Relaxed surfaces of Y10Ta4O25 (Pm)

Miller indices refer to the conventional cell with roughly a = 6.5 Å, b = 3.8 Å, c = 42.8 Å, beta = 92.8°. A slab's termination, or an adsorbate's site, needn't be the most stable one. Unless it was free, the lattice is the bulk crystal's, which may come from another functional.

A (101) slab (100 O, 16 Ta and 40 Y atoms), relaxed in r2SCAN+rVV10 with the first 63 atoms held:
156
Lattice="3.7085 0 0 0 43.1624 0 0 0 28.8894" pbc="T T F"
Ta 1.854 18.409 11.915
O 0 34.762 11.898
O 1.854 16.464 11.967
Y 0 0.046 12.088
O 1.854 5.429 12.119
O 0 18.845 12.329
Y 0 21.452 12.287
O 1.854 26.806 12.424
O 1.854 37.497 12.593
Y 1.854 3.223 12.715
O 1.854 22.851 12.847
Ta 1.854 24.797 12.788
O 0 41.122 12.766
O 0 8.473 12.911
O 1.854 11.815 13.062
Ta 0 6.42 13.221
O 0 25.235 13.2
Y 0 27.838 13.158
O 1.854 33.192 13.297
O 1.854 0.711 13.46
O 0 4.516 13.651
O 0 14.818 13.654
O 1.854 29.238 13.716
Ta 1.854 31.184 13.659
Y 1.854 9.539 13.777
O 1.854 18.178 13.946
O 1.854 6.919 13.966
Y 0 34.229 14.03
Y 0 12.605 14.051
O 0 31.62 14.071
O 1.854 39.582 14.19
O 0 21.187 14.518
Ta 1.854 37.575 14.528
Y 1.854 15.902 14.639
O 1.854 35.63 14.568
O 0 10.556 14.765
O 1.854 24.569 14.817
Y 0 18.982 14.921
O 0 37.998 14.943
Y 0 40.641 14.909
O 1.854 2.83 15.013
Ta 1.854 0.828 15.398
O 1.854 13.191 15.411
O 0 27.575 15.39
O 1.854 42.036 15.42
O 0 6.522 15.546
Y 1.854 22.283 15.504
O 0 16.882 15.59
O 1.854 30.957 15.687
O 0 1.242 15.828
Y 0 3.994 15.826
Y 0 25.368 15.793
O 1.854 8.85 15.942
O 1.854 19.59 16.282
O 0 33.964 16.261
Y 1.854 28.672 16.375
Ta 1.854 6.954 16.498
O 0 23.265 16.45
O 1.854 5 16.581
O 1.854 37.336 16.558
Y 0 31.756 16.662
Y 0 9.956 16.863
O 1.854 15.296 16.992
O 1.854 16.685 7.668
O 1.854 41.902 7.957
Y 0 17.713 8.449
O 1.854 1.781 8.52
O 0 19.908 8.453
O 1.854 23.18 8.473
Y 1.854 14.698 8.667
O 1.854 12.365 9.013
Y 1.854 21.04 9.228
Ta 1.854 43.118 9.184
O 0 5.206 9.342
O 0 15.51 9.342
Y 0 24.096 9.318
O 1.854 29.544 9.317
O 0 26.34 9.37
Y 0 2.78 9.497
O 1.854 7.558 9.668
O 0 0.415 9.779
O 1.854 18.214 10.035
Y 1.854 27.427 10.099
Y 0 30.451 10.118
O 0 32.659 10.13
O 1.854 35.884 10.108
Ta 1.854 5.68 10.235
O 1.854 3.7 10.346
O 0 22.092 10.265
Y 0 8.644 10.551
Ta 1.854 12.043 10.837
O 1.854 10.053 10.898
O 1.854 14.095 10.904
O 1.854 24.631 10.939
Y 1.854 33.757 10.859
Y 0 36.766 10.878
O 0 38.999 10.98
O 1.854 42.281 11.029
O 0 28.519 11.18
O 0 6.608 11.273
O 0 12.35 11.332
Y 0 15.128 11.518
O 1.854 20.414 11.612
Y 1.854 39.975 11.739
O 0 2.283 11.849
O 1.854 31.024 11.83
Y 1.854 35.118 16.902
O 0 40.347 17.17
O 1.854 11.29 17.315
Ta 1.854 13.219 17.281
O 1.854 26.228 17.263
Y 0 38.187 17.413
O 1.854 0.534 17.516
O 0 7.775 17.479
O 0 29.602 17.609
O 0 13.565 17.737
Y 1.854 41.628 17.82
Y 0 16.194 17.882
O 1.854 21.743 17.878
O 0 3.597 18.052
Ta 1.854 19.63 18.109
O 1.854 32.571 18.055
O 0 35.965 18.324
O 1.854 6.76 18.441
O 1.854 17.85 18.39
Y 0 22.674 18.497
Y 0 1.588 18.732
O 0 20.081 18.716
O 1.854 38.895 18.899
Y 1.854 4.542 19.02
Ta 1.854 25.976 19.091
O 0 9.653 19.174
O 1.854 24.08 19.239
O 0 42.199 19.285
Ta 0 7.617 19.432
O 1.854 12.831 19.414
O 1.854 27.928 19.569
O 1.854 2.28 19.728
O 0 26.048 19.658
Y 0 29.197 19.689
O 0 15.566 19.857
Ta 1.854 32.424 19.894
O 0 5.768 19.977
Y 0 13.537 20.231
O 1.854 30.513 20.221
Y 1.854 10.579 20.293
O 1.854 8.169 20.356
O 0 32.424 20.405
O 1.854 34.301 20.449
Y 0 35.609 20.396
Ta 1.854 38.795 20.722
O 1.854 36.895 21
O 0 11.502 21.184
O 0 38.887 21.236
Y 0 41.781 21.259
O 1.854 40.712 21.389

A (102) slab (100 O, 16 Ta and 40 Y atoms), relaxed in r2SCAN+rVV10 with the first 75 atoms held:
156
Lattice="3.7085 0 0 0 44.8849 0 0 0 28.4566" pbc="T T F"
O 1.854 3.209 11.928
O 0 6.939 11.938
O 1.854 9.299 12.004
O 1.854 35.179 12.024
O 1.854 41.632 12.012
O 1.854 15.829 12.139
O 1.854 22.287 12.093
O 1.854 28.733 12.056
Ta 1.854 1.28 12.59
Y 0 4.475 12.57
Y 0 29.858 12.637
Y 0 36.309 12.605
Ta 1.854 39.691 12.628
Y 0 42.78 12.575
Y 0 16.964 12.709
Ta 1.854 20.348 12.73
Y 0 23.413 12.671
Ta 1.854 26.796 12.698
Ta 1.854 33.242 12.664
Ta 1.854 7.5 12.82
Y 0 10.524 12.76
Ta 1.854 13.883 12.758
O 1.854 37.771 12.941
O 1.854 44.234 12.886
O 0 1.75 12.957
O 1.854 24.877 13.03
O 0 27.287 13.045
O 1.854 31.323 12.994
O 0 33.732 13.011
O 0 40.168 12.98
O 1.854 11.947 13.121
O 0 14.36 13.09
O 1.854 18.43 13.054
O 0 20.838 13.079
O 1.854 5.578 13.176
O 0 8.523 13.704
O 1.854 1.28 14.636
O 1.854 26.855 14.738
O 1.854 33.301 14.705
O 1.854 39.739 14.672
O 1.854 7.525 14.752
O 1.854 13.981 14.79
O 1.854 20.404 14.773
O 0 42.798 14.815
O 0 4.339 14.872
O 0 23.464 14.918
O 0 29.911 14.885
O 0 36.36 14.851
O 0 17.037 14.955
O 0 10.651 15.11
Y 0 2.191 15.477
Y 0 40.671 15.517
Y 0 21.337 15.626
Y 0 27.782 15.593
Y 0 34.23 15.558
Y 1.854 5.425 15.652
Ta 0 8.661 15.704
Y 0 14.901 15.658
Y 1.854 24.687 15.74
Y 1.854 31.135 15.706
Y 1.854 37.579 15.68
Y 1.854 43.995 15.667
Y 1.854 11.827 15.817
Y 1.854 18.248 15.779
O 0 0.22 16.441
O 0 6.836 16.397
O 1.854 9.259 16.372
O 0 25.792 16.539
O 0 32.241 16.505
O 0 38.687 16.474
O 0 19.352 16.583
O 1.854 3.042 16.742
O 0 12.973 16.653
O 1.854 35.019 16.823
O 1.854 41.492 16.778
O 0 5.938 8.056
O 1.854 43.902 8.524
O 1.854 24.663 8.646
O 1.854 31.101 8.612
O 1.854 37.53 8.577
O 1.854 11.818 8.694
O 1.854 18.228 8.681
O 0 2.23 8.992
O 0 40.762 9.021
O 0 21.47 9.138
O 0 27.906 9.104
O 0 34.343 9.067
Y 0 0.005 9.194
O 0 15.038 9.192
O 0 8.594 9.256
Y 0 32.123 9.328
Y 0 38.552 9.284
Y 0 12.837 9.423
Y 0 19.249 9.396
Y 0 25.685 9.362
Y 1.854 35.538 9.63
Y 1.854 41.917 9.611
Y 1.854 3.203 9.672
Ta 0 6.668 9.666
Y 1.854 9.893 9.702
Y 1.854 16.247 9.727
Y 1.854 22.669 9.692
Y 1.854 29.107 9.659
O 1.854 6.879 10.337
O 0 4.693 10.395
O 0 36.734 10.544
O 0 43.152 10.512
O 0 23.858 10.616
O 0 30.296 10.58
O 0 10.969 10.697
O 0 17.428 10.663
O 1.854 0.909 10.756
O 1.854 39.293 10.816
O 1.854 19.936 10.929
O 1.854 26.375 10.898
O 1.854 32.821 10.861
O 1.854 13.452 10.969
O 1.854 22.209 16.935
O 1.854 28.654 16.906
O 1.854 15.777 16.971
O 1.854 5.303 18.103
O 1.854 11.457 18.056
O 0 9.162 18.2
O 1.854 37.321 18.213
O 1.854 43.761 18.187
O 1.854 24.463 18.345
O 1.854 30.907 18.321
Ta 1.854 3.353 18.549
O 1.854 17.964 18.528
Y 0 0.087 18.577
Y 0 6.664 18.578
Y 0 32.119 18.639
Ta 1.854 35.341 18.626
Y 0 38.534 18.596
Ta 1.854 41.771 18.59
Y 0 12.647 18.727
Y 0 19.237 18.726
Ta 1.854 22.481 18.742
Y 0 25.676 18.678
Ta 1.854 28.924 18.711
Ta 1.854 9.552 18.791
Ta 1.854 15.946 18.786
O 1.854 1.47 19.04
O 1.854 39.901 19.093
O 0 3.601 19.155
O 1.854 14.04 19.189
O 1.854 20.595 19.217
O 1.854 27.048 19.188
O 1.854 33.485 19.164
O 0 35.626 19.206
O 0 42.042 19.167
O 1.854 7.648 19.321
O 0 22.737 19.333
O 0 29.192 19.303
O 0 16.152 19.381
O 1.854 10.355 20.359

A (100) slab (100 O, 16 Ta and 40 Y atoms), relaxed in r2SCAN+rVV10 with the first 69 atoms held:
156
Lattice="3.7085 0 0 0 42.3541 0 0 0 29.2256" pbc="T T F"
O 1.854 23.566 11.927
Y 0 0.049 11.999
O 0 2.281 12.034
O 0 6.624 12.111
O 0 30.65 12.238
Y 1.854 21.202 12.267
O 0 40.239 12.36
O 1.854 10.071 12.531
O 1.854 18.424 12.636
Y 0 33.236 12.585
Ta 1.854 12.031 12.737
O 1.854 14.072 12.7
O 1.854 5.368 12.83
O 0 26.453 12.941
Y 0 24.211 13.011
Y 1.854 3.098 13.092
O 0 12.393 13.191
O 0 22.033 13.348
O 1.854 34.54 13.325
O 1.854 0.503 13.455
O 1.854 38.506 13.538
Y 0 14.997 13.571
Ta 1.854 36.47 13.574
O 1.854 29.753 13.737
O 0 36.826 14.048
Ta 0 6.184 14.067
O 0 8.261 14.066
Y 1.854 27.392 14.077
O 0 4.237 14.209
O 1.854 16.303 14.32
O 1.854 24.604 14.448
Y 0 39.445 14.407
O 1.854 20.274 14.502
Ta 1.854 18.234 14.558
O 1.854 11.543 14.712
Y 0 30.399 14.82
O 0 32.642 14.752
O 1.854 6.567 14.877
O 0 18.603 15.032
Y 1.854 9.185 15.08
O 1.854 40.749 15.12
O 0 28.222 15.159
O 1.854 2.368 15.305
Ta 1.854 0.331 15.388
Y 0 21.188 15.378
O 1.854 35.932 15.547
O 0 14.425 15.743
Y 0 12.177 15.807
O 0 0.676 15.875
Y 1.854 33.574 15.895
O 1.854 22.489 16.14
O 0 10.045 16.208
Y 0 3.398 16.283
O 1.854 26.462 16.31
O 1.854 30.794 16.258
O 0 5.94 16.381
Ta 1.854 24.421 16.371
O 1.854 17.703 16.532
Y 0 36.583 16.623
O 0 38.822 16.558
O 0 24.793 16.843
Y 1.854 15.35 16.879
O 0 34.408 16.972
O 1.854 8.182 17.119
O 1.854 4.281 17.179
O 1.854 12.555 17.239
Y 0 27.374 17.188
O 1.854 42.1 17.349
Ta 1.854 6.225 17.387
O 1.854 17.435 6.809
O 0 8.395 7.66
O 1.854 41.678 7.716
O 1.854 20.38 7.932
O 1.854 11.297 8.12
Ta 1.854 18.377 8.246
Y 1.854 9.073 8.459
O 1.854 2.254 8.719
O 0 18.834 8.816
Y 0 21.157 8.767
Y 0 11.915 9.046
O 1.854 22.922 8.96
Ta 1.854 0.355 9.105
O 1.854 35.322 9.076
O 0 14.15 9.518
O 1.854 26.177 9.731
Y 1.854 33.249 9.677
O 0 0.708 9.755
Y 0 3.121 9.817
O 0 9.937 9.893
O 1.854 17.315 9.893
O 1.854 30.754 9.856
O 0 5.49 10.025
Y 0 36.265 10.004
Ta 1.854 24.331 10.148
O 0 38.371 10.292
O 1.854 7.761 10.546
Y 1.854 14.678 10.484
O 0 33.881 10.486
O 0 24.663 10.634
O 1.854 3.889 10.822
O 1.854 41.616 10.82
O 1.854 12.317 10.87
O 0 20.731 10.902
Y 0 27.196 10.873
Ta 1.854 5.854 10.977
Y 0 17.916 11.095
Y 1.854 39.3 11.254
O 1.854 28.345 11.39
Y 0 8.831 11.629
O 0 15.975 11.663
Ta 1.854 30.393 11.671
O 1.854 36.563 11.664
O 1.854 32.365 11.829
Y 1.854 39.882 17.397
O 0 20.394 17.493
Y 0 18.297 17.599
O 0 16.029 17.831
O 1.854 28.682 17.803
O 1.854 37.371 18.108
Y 0 9.321 18.247
Ta 1.854 30.542 18.157
O 1.854 32.633 18.17
O 0 2.605 18.339
O 1.854 24.001 18.343
Y 1.854 21.889 18.601
O 0 30.861 18.613
Y 0 0.449 18.677
O 1.854 10.465 19.005
O 0 40.371 18.954
Ta 1.854 12.406 19.078
O 1.854 5.882 19.17
Y 0 33.375 19.181
O 0 26.75 19.269
Y 1.854 3.295 19.377
O 1.854 14.36 19.491
O 0 7.65 19.633
O 1.854 17.179 19.619
O 0 22.268 19.643
O 0 12.347 19.655
O 1.854 1.13 19.784
O 1.854 35.032 19.797
Y 0 15.911 19.875
Y 0 24.618 19.874
Ta 1.854 36.825 19.871
O 1.854 29.928 20.137
O 0 37.185 20.256
O 0 4.429 20.481
Y 1.854 27.437 20.645
Ta 0 6.251 20.827
O 1.854 25.246 20.891
Y 0 39.517 20.856
O 0 32.51 21.034
Y 0 30.417 21.093
O 1.854 38.579 21.138
O 1.854 6.443 21.636
O 0 28.296 21.634

A (103) slab (100 O, 16 Ta and 40 Y atoms), relaxed in r2SCAN+rVV10 with the first 76 atoms held:
156
Lattice="3.7085 0 0 0 47.4223 0 0 0 29.2887" pbc="T T F"
O 1.854 5.833 11.912
O 1.854 38.501 11.892
O 0 17.771 12.139
O 1.854 20.567 12.101
O 1.854 29.41 12.193
Ta 1.854 33.962 12.216
Y 1.854 10.192 12.348
O 0 34.48 12.504
Y 0 30.605 12.624
O 0 2.572 12.655
Y 0 6.857 12.656
O 1.854 46.848 12.699
O 1.854 32.098 12.772
O 0 11.39 13.004
O 1.854 14.184 12.952
O 1.854 23.021 13.048
Ta 1.854 27.57 13.075
Y 1.854 3.828 13.206
O 0 43.704 13.224
O 0 28.1 13.357
O 1.854 40.64 13.38
Ta 0 0.674 13.498
Y 0 24.211 13.48
O 1.854 25.71 13.647
O 1.854 7.784 13.812
O 0 5.071 13.888
O 1.854 16.632 13.907
Ta 1.854 21.181 13.932
Y 1.854 44.88 13.859
O 0 37.323 13.988
O 1.854 1.352 14.084
Y 0 41.65 14.099
O 0 21.713 14.213
O 1.854 34.271 14.237
Y 0 17.823 14.337
O 0 46.375 14.418
O 1.854 19.321 14.505
Y 1.854 38.618 14.68
O 1.854 10.233 14.778
Ta 1.854 14.79 14.786
O 0 30.942 14.846
Y 0 35.303 14.956
O 0 15.321 15.07
O 1.854 27.89 15.091
Y 0 11.431 15.198
O 1.854 42.656 15.244
O 0 39.819 15.306
O 1.854 12.93 15.353
O 1.854 3.739 15.477
Y 1.854 32.257 15.512
Ta 1.854 8.382 15.64
O 0 1.39 15.713
O 0 24.55 15.703
Y 0 28.919 15.819
O 0 8.897 15.908
O 1.854 21.5 15.948
Y 0 5.05 16.071
O 1.854 36.278 16.101
O 1.854 6.508 16.247
O 0 33.457 16.158
O 1.854 45.111 16.179
Y 1.854 25.869 16.36
Ta 1.854 2.059 16.516
O 0 18.16 16.558
Y 0 22.529 16.677
Y 0 46.449 16.654
O 1.854 15.107 16.806
O 0 27.068 17.013
O 1.854 29.864 16.973
O 1.854 0.198 17.115
O 1.854 38.713 17.087
Ta 1.854 43.283 17.081
Y 1.854 19.478 17.218
O 0 3.187 17.263
O 0 11.79 17.416
O 0 43.796 17.386
O 1.854 37.431 7.571
Y 0 38.379 8.193
O 0 34.408 8.412
O 1.854 31.197 8.471
Y 0 32.287 9.014
Y 1.854 35.521 8.958
O 1.854 24.855 9.339
O 0 28.123 9.365
O 1.854 39.647 9.376
O 0 36.899 9.606
O 1.854 0.733 9.726
Y 1.854 29.369 9.791
Y 0 25.958 9.911
O 1.854 18.456 10.144
O 0 45.815 10.101
O 0 21.732 10.17
O 1.854 33.377 10.434
Y 0 2.251 10.46
O 0 30.695 10.527
O 1.854 42.248 10.548
Y 1.854 22.984 10.61
Y 0 19.548 10.718
O 1.854 3.346 10.781
Ta 1.854 46.613 10.793
O 0 15.274 10.936
Y 0 43.618 10.933
O 1.854 12.045 11.012
Ta 1.854 40.362 11.099
O 1.854 26.907 11.344
Y 1.854 16.559 11.369
O 0 24.301 11.384
Y 0 13.123 11.524
O 1.854 35.832 11.469
O 1.854 44.684 11.512
O 0 0.323 11.577
O 0 40.706 11.606
Y 0 37.086 11.702
O 0 8.947 11.923
Y 0 16.101 17.386
Y 0 39.992 17.366
O 1.854 8.763 17.723
Y 1.854 12.962 17.756
Ta 1.854 36.83 17.837
O 1.854 41.463 17.799
O 1.854 23.496 17.883
O 1.854 32.333 18.094
O 0 20.662 18.154
Y 0 33.596 18.277
O 1.854 2.378 18.426
O 0 5.481 18.357
Y 0 9.591 18.445
O 0 37.212 18.388
O 1.854 17.38 18.613
O 1.854 35.041 18.59
Ta 1.854 30.401 18.723
Y 1.854 6.664 18.927
O 0 14.312 18.929
O 1.854 25.97 18.867
O 0 46.745 19.003
Y 0 27.187 19.146
Ta 0 3.552 19.178
O 0 30.744 19.261
Y 1.854 0.455 19.421
O 1.854 11.019 19.472
O 1.854 28.622 19.477
Ta 1.854 24.099 19.619
O 0 7.873 19.658
O 1.854 4.337 19.82
O 0 24.51 20.147
O 0 1.98 20.222
Y 0 20.956 20.244
Ta 1.854 17.697 20.427
O 1.854 19.673 20.415
O 1.854 22.374 20.491
Y 0 14.571 20.995
O 0 17.85 20.964
O 1.854 15.911 21.158
Ta 1.854 11.436 21.257
O 1.854 13.292 21.602
O 0 11.095 21.721
